Relaxed structures: Fm-3m CaO(100) on R-3m SrZrN2(10-14)

2 cells of CaO(100) on 1 of SrZrN2(10-14), with [011] along [1-210]; the film is strained by +4.4% and −0.6% in the plane and −0.7% along its normal. The learned potential PET-MAD placed the film on the substrate, for up to three pairs of terminations. DFT then relaxed up to 6 Å on each side of the interface, with the rest of the substrate held and the rest of the film rigid, and the same atoms of each slab alone.

The interface (16 Ca, 20 N, 16 O, 10 Sr and 10 Zr atoms), relaxed in r2SCAN+rVV10:
72
Lattice="3.3697 0 0 0 7.0762 0 0 0 56" pbc="T T F"
Sr 1.685 6.736 7.436
N 3.362 1.75 7.658
Zr 1.686 3.191 7.867
N 3.364 4.767 7.876
N 1.683 3.311 9.947
Sr 0.001 1.275 10.108
Zr 3.369 4.92 10.069
N 1.683 6.377 10.232
N 0 4.934 12.362
Sr 1.685 2.919 12.524
Zr 1.685 6.458 12.524
N 0 0.905 12.685
N 1.685 6.538 14.8
Zr 0 0.986 14.961
Sr 0 4.524 14.961
N 1.685 2.51 15.123
N 0 1.067 17.237
Zr 1.685 2.591 17.399
Sr 1.685 6.129 17.399
N 0 4.115 17.56
N 1.685 2.671 19.675
Sr 0 0.657 19.836
Zr 0 4.195 19.836
N 1.685 5.719 19.998
N 0 4.276 22.112
Sr 1.685 2.262 22.274
Zr 1.685 5.8 22.274
N 0 0.248 22.435
N 1.685 5.881 24.55
Zr 0 0.329 24.711
Sr 0 3.867 24.711
N 1.685 1.853 24.872
N 3.368 0.41 26.977
Zr 1.688 1.911 27.146
Sr 1.684 5.48 27.133
N 3.368 3.44 27.309
N 1.686 2.001 29.439
Zr 3.368 3.562 29.498
Sr 0.002 0.034 29.61
N 1.685 5.007 29.62
O 3.369 3.5 31.924
Ca 1.685 1.795 31.994
Ca 1.686 5.268 32.001
O 0 0.011 32.057
O 1.685 1.781 34.365
Ca 0 3.526 34.371
O 1.685 5.275 34.37
Ca 0.001 7.069 34.364
Ca 1.685 1.759 36.729
O 0 3.529 36.729
Ca 1.685 5.298 36.729
O 0 7.066 36.729
O 1.685 1.759 39.108
Ca 0 3.529 39.108
O 1.685 5.298 39.108
Ca 0 7.066 39.108
Ca 1.685 1.759 41.487
O 0 3.529 41.487
Ca 1.685 5.298 41.487
O 0 7.066 41.487
O 1.685 1.759 43.867
Ca 0 3.529 43.867
O 1.685 5.298 43.867
Ca 0 7.066 43.867
Ca 1.687 1.759 46.238
O 3.368 3.527 46.231
Ca 1.687 5.297 46.238
O 3.368 7.066 46.231
O 1.684 1.756 48.549
O 1.684 5.294 48.549
Ca 0.001 3.526 48.574
Ca 0.001 7.064 48.574

The strained slab of Fm-3m CaO(100) alone (16 Ca and 16 O atoms), relaxed in r2SCAN+rVV10:
32
Lattice="3.3697 0 0 0 7.0762 0 0 0 30.24" pbc="T T F"
Ca 1.686 1.761 6.854
O 0.001 3.53 6.872
Ca 1.686 5.299 6.854
O 0.001 7.068 6.872
O 1.686 1.761 9.176
Ca 0.001 3.53 9.186
O 1.686 5.299 9.176
Ca 0.001 7.068 9.186
Ca 1.686 1.762 11.552
O 0.001 3.531 11.552
Ca 1.686 5.3 11.552
O 0.001 7.069 11.552
O 1.686 1.762 13.931
Ca 0.001 3.531 13.931
O 1.686 5.3 13.931
Ca 0.001 7.069 13.931
Ca 1.686 1.762 16.31
O 0.001 3.531 16.31
Ca 1.686 5.3 16.31
O 0.001 7.069 16.31
O 1.686 1.762 18.689
Ca 0.001 3.531 18.689
O 1.686 5.3 18.689
Ca 0.001 7.069 18.689
Ca 1.688 1.762 21.061
O 3.369 3.53 21.053
Ca 1.688 5.3 21.061
O 3.369 7.068 21.053
O 1.685 1.758 23.371
Ca 0.002 3.528 23.397
O 1.685 5.296 23.371
Ca 0.002 7.066 23.397
